Relaxed structures from a DFT study of acetylacetone (enol) adsorbed on Si(111), with one Cl on each top Si atom

They can include metastable forms and reference structures, such as a clean host or a free molecule. Learned potentials proposed many of the starting structures, and made any amorphous part.

A slab (C5Cl9H17O2Si54), relaxed in r2SCAN+rVV10 with the first 27 atoms held:
87
Lattice="11.531 0 0 -5.7655 9.9862 0 0 0 32" pbc="T T F"
H 1.921 1.11 5
H 5.765 1.11 5
H 9.609 1.11 5
H 0 4.439 5
H 3.843 4.439 5
H 7.687 4.439 5
H -1.922 7.767 5
H 1.921 7.767 5
H 5.765 7.767 5
Si 1.922 1.11 6.495
Si 5.766 1.11 6.495
Si 9.609 1.11 6.495
Si 0 4.438 6.495
Si 3.844 4.438 6.495
Si 7.687 4.438 6.495
Si -1.922 7.767 6.495
Si 1.922 7.767 6.495
Si 5.766 7.767 6.495
Si 0 0 7.28
Si 3.844 0 7.28
Si 7.687 0 7.28
Si -1.922 3.329 7.28
Si 1.922 3.329 7.28
Si 5.766 3.329 7.28
Si -3.844 6.657 7.28
Si 0 6.657 7.28
Si 3.844 6.657 7.28
Si -1.921 3.328 9.63
Si 1.922 3.327 9.629
Si 5.765 3.327 9.628
Si -3.843 6.657 9.629
Si -0.001 6.656 9.629
Si 3.843 6.657 9.628
Si -5.766 9.985 9.63
Si -1.921 9.984 9.628
Si 1.922 9.985 9.629
Si 0.001 2.218 10.418
Si 3.844 2.216 10.415
Si 7.688 2.218 10.417
Si -1.921 5.547 10.418
Si 1.921 5.546 10.413
Si 5.766 5.546 10.412
Si -3.843 8.876 10.415
Si 0.001 8.875 10.418
Si 3.844 8.876 10.417
Si 0.002 2.219 12.774
Si 3.843 2.219 12.769
Si 7.688 2.219 12.774
Si -1.92 5.547 12.774
Si 1.921 5.548 12.766
Si 5.765 5.547 12.765
Si -3.841 8.877 12.771
Si 0.002 8.873 12.774
Si 3.841 8.875 12.773
Si 1.924 1.109 13.545
Si 5.765 1.107 13.54
Si 9.611 1.108 13.541
Si 0.003 4.438 13.547
Si 3.843 4.438 13.535
Si 7.686 4.439 13.54
Si -1.921 7.766 13.544
Si 1.923 7.762 13.55
Si 5.767 7.765 13.532
Cl 1.927 1.111 15.608
Cl 5.767 1.096 15.605
Cl 9.611 1.108 15.608
Cl 0.007 4.44 15.608
Cl 3.83 4.43 15.593
Cl 7.674 4.442 15.606
Cl 1.925 7.729 15.609
Cl 5.767 7.744 15.595
Cl -1.919 7.764 15.607
H 3.669 8.892 17.77
H 5.891 3.084 17.882
O 2.805 6.545 18.591
C 3.986 6.973 18.628
C 4.208 8.457 18.613
H 5.262 8.725 18.553
O 3.648 4.241 18.731
C 4.87 4.722 18.741
H 3.044 5.081 18.671
C 5.095 6.079 18.698
H 6.106 6.457 18.71
C 5.945 3.698 18.785
H 6.93 4.154 18.85
H 3.78 8.884 19.523
H 5.787 3.033 19.636

A slab (C5Cl9H17O2Si54), relaxed in r2SCAN+rVV10 with the first 27 atoms held:
87
Lattice="11.531 0 0 -5.7655 9.9862 0 0 0 32" pbc="T T F"
H 1.921 1.11 5
H 5.765 1.11 5
H 9.609 1.11 5
H 0 4.439 5
H 3.843 4.439 5
H 7.687 4.439 5
H -1.922 7.767 5
H 1.921 7.767 5
H 5.765 7.767 5
Si 1.922 1.11 6.495
Si 5.766 1.11 6.495
Si 9.609 1.11 6.495
Si 0 4.438 6.495
Si 3.844 4.438 6.495
Si 7.687 4.438 6.495
Si -1.922 7.767 6.495
Si 1.922 7.767 6.495
Si 5.766 7.767 6.495
Si 0 0 7.28
Si 3.844 0 7.28
Si 7.687 0 7.28
Si -1.922 3.329 7.28
Si 1.922 3.329 7.28
Si 5.766 3.329 7.28
Si -3.844 6.657 7.28
Si 0 6.657 7.28
Si 3.844 6.657 7.28
Si 0.001 0.001 9.629
Si 3.844 0 9.628
Si 7.688 0 9.629
Si -1.921 3.329 9.629
Si 1.922 3.33 9.629
Si 5.766 3.329 9.628
Si -3.843 6.658 9.628
Si 0.001 6.659 9.628
Si 3.843 6.658 9.628
Si 0.001 2.219 10.417
Si 3.844 2.219 10.413
Si 7.688 2.219 10.415
Si -1.92 5.549 10.414
Si 1.922 5.549 10.415
Si 5.765 5.549 10.411
Si -3.842 8.877 10.416
Si 0.001 8.877 10.417
Si 3.845 8.877 10.416
Si 0.003 2.22 12.773
Si 3.845 2.22 12.767
Si 7.688 2.219 12.771
Si -1.917 5.55 12.769
Si 1.924 5.547 12.77
Si 5.765 5.548 12.764
Si -3.841 8.879 12.772
Si 0.002 8.88 12.773
Si 3.845 8.877 12.773
Si 1.926 1.111 13.545
Si 5.766 1.113 13.545
Si 9.611 1.111 13.54
Si 0.003 4.439 13.545
Si 3.846 4.438 13.54
Si 7.69 4.442 13.529
Si -1.919 7.768 13.542
Si 1.923 7.766 13.54
Si 5.77 7.765 13.537
Cl 1.929 1.113 15.606
Cl 5.747 1.128 15.606
Cl 9.611 1.11 15.606
Cl 0.007 4.439 15.606
Cl 3.83 4.43 15.598
Cl 7.672 4.456 15.591
Cl -1.918 7.768 15.605
Cl 1.916 7.769 15.605
Cl 5.771 7.754 15.602
H 7.637 2.184 17.722
H 3.814 6.973 17.83
O 5.186 2.536 18.62
C 7.53 2.798 18.619
C 6.173 3.4 18.649
H 8.309 3.558 18.63
H 4.333 3.123 18.656
O 3.612 4.422 18.726
C 5.927 4.754 18.708
C 4.581 5.222 18.741
H 6.752 5.451 18.725
C 4.292 6.694 18.773
H 5.189 7.295 18.907
H 7.653 2.136 19.479
H 3.578 6.904 19.57

A slab (C5Cl9H17O2Si54), relaxed in r2SCAN+rVV10 with the first 27 atoms held:
87
Lattice="11.531 0 0 -5.7655 9.9862 0 0 0 32" pbc="T T F"
H 1.921 1.11 5
H 5.765 1.11 5
H 9.609 1.11 5
H 0 4.439 5
H 3.843 4.439 5
H 7.687 4.439 5
H -1.922 7.767 5
H 1.921 7.767 5
H 5.765 7.767 5
Si 1.922 1.11 6.495
Si 5.766 1.11 6.495
Si 9.609 1.11 6.495
Si 0 4.438 6.495
Si 3.844 4.438 6.495
Si 7.687 4.438 6.495
Si -1.922 7.767 6.495
Si 1.922 7.767 6.495
Si 5.766 7.767 6.495
Si 0 0 7.28
Si 3.844 0 7.28
Si 7.687 0 7.28
Si -1.922 3.329 7.28
Si 1.922 3.329 7.28
Si 5.766 3.329 7.28
Si -3.844 6.657 7.28
Si 0 6.657 7.28
Si 3.844 6.657 7.28
Si 3.844 0 9.628
Si 7.689 0 9.629
Si -1.921 3.328 9.629
Si 1.923 3.328 9.628
Si 5.767 3.328 9.629
Si -3.843 6.657 9.629
Si 0.001 6.657 9.628
Si 3.845 6.657 9.628
Si -5.764 9.985 9.628
Si 0.002 2.217 10.414
Si 3.845 2.218 10.415
Si 7.689 2.219 10.416
Si -1.921 5.547 10.416
Si 1.923 5.547 10.412
Si 5.767 5.547 10.417
Si -3.842 8.876 10.416
Si 0.001 8.877 10.413
Si 3.846 8.876 10.415
Si 0.003 2.219 12.768
Si 3.845 2.22 12.77
Si 7.69 2.219 12.773
Si -1.918 5.547 12.771
Si 1.925 5.546 12.765
Si 5.767 5.546 12.773
Si -3.84 8.879 12.773
Si 0.002 8.879 12.767
Si 3.846 8.879 12.771
Si 1.924 1.111 13.545
Si 5.768 1.11 13.541
Si 9.614 1.111 13.544
Si 0.005 4.436 13.539
Si 3.845 4.438 13.543
Si 7.691 4.439 13.542
Si -1.917 7.766 13.538
Si 1.924 7.766 13.531
Si 5.769 7.767 13.538
Cl 1.923 1.113 15.605
Cl 5.768 1.108 15.604
Cl 9.616 1.111 15.606
Cl 0.012 4.411 15.597
Cl 3.824 4.424 15.604
Cl 7.688 4.436 15.607
Cl 1.908 7.749 15.595
Cl -1.909 7.763 15.604
Cl 5.773 7.771 15.604
H 4.021 6.571 17.717
H -1.994 5.611 17.814
C 3.447 6.779 18.622
H 3.167 7.83 18.637
H 1.595 4.152 18.688
O 2.526 4.607 18.65
C 2.257 5.892 18.668
C 0.956 6.341 18.724
H 0.754 7.402 18.733
O 0.11 4.162 18.752
C -0.112 5.399 18.758
C -1.536 5.869 18.773
H -1.622 6.943 18.927
H -2.087 5.332 19.546
H 4.097 6.562 19.473

A slab (C5Cl9H17O2Si54), relaxed in r2SCAN+rVV10 with the first 27 atoms held:
87
Lattice="11.531 0 0 -5.7655 9.9862 0 0 0 32" pbc="T T F"
H 1.921 1.11 5
H 5.765 1.11 5
H 9.609 1.11 5
H 0 4.439 5
H 3.843 4.439 5
H 7.687 4.439 5
H -1.922 7.767 5
H 1.921 7.767 5
H 5.765 7.767 5
Si 1.922 1.11 6.495
Si 5.766 1.11 6.495
Si 9.609 1.11 6.495
Si 0 4.438 6.495
Si 3.844 4.438 6.495
Si 7.687 4.438 6.495
Si -1.922 7.767 6.495
Si 1.922 7.767 6.495
Si 5.766 7.767 6.495
Si 0 0 7.28
Si 3.844 0 7.28
Si 7.687 0 7.28
Si -1.922 3.329 7.28
Si 1.922 3.329 7.28
Si 5.766 3.329 7.28
Si -3.844 6.657 7.28
Si 0 6.657 7.28
Si 3.844 6.657 7.28
Si -0.001 0 9.629
Si 3.843 -0.001 9.629
Si 7.687 -0.001 9.629
Si -1.923 3.329 9.629
Si 1.921 3.329 9.628
Si 5.766 3.329 9.628
Si -3.843 6.657 9.628
Si -0.001 6.658 9.628
Si 3.844 6.657 9.628
Si -0.001 2.219 10.416
Si 3.844 2.219 10.411
Si 7.687 2.219 10.416
Si -1.921 5.547 10.418
Si 1.921 5.548 10.413
Si 5.767 5.548 10.415
Si -3.844 8.875 10.415
Si 0 8.876 10.417
Si 3.844 8.876 10.416
Si -0.002 2.221 12.771
Si 3.842 2.22 12.765
Si 7.685 2.218 12.772
Si -1.921 5.546 12.774
Si 1.919 5.547 12.766
Si 5.764 5.547 12.771
Si -3.845 8.873 12.771
Si 0 8.874 12.774
Si 3.842 8.873 12.772
Si 1.921 1.108 13.532
Si 5.761 1.108 13.538
Si 9.608 1.107 13.537
Si 0.002 4.438 13.549
Si 3.84 4.438 13.536
Si 7.686 4.438 13.541
Si -1.923 7.766 13.544
Si 1.921 7.763 13.545
Si 5.765 7.765 13.544
Cl 1.936 1.121 15.595
Cl 5.753 1.116 15.604
Cl 9.603 1.103 15.603
Cl 0.029 4.448 15.608
Cl 7.694 4.439 15.606
Cl 3.837 4.452 15.594
Cl -1.921 7.765 15.606
Cl 1.922 7.758 15.606
Cl 5.765 7.763 15.606
H -0.213 2.285 17.724
H 5.896 3.308 17.899
H 0.698 1.008 18.564
C 0.4 2.054 18.596
C 1.571 2.992 18.633
O 1.349 4.228 18.608
H 3.081 1.416 18.707
C 2.901 2.481 18.701
O 3.766 4.654 18.747
H 2.736 4.755 18.69
H 5.488 1.858 18.844
C 5.387 2.94 18.793
C 3.962 3.355 18.75
H -0.217 2.229 19.48
H 5.879 3.397 19.654
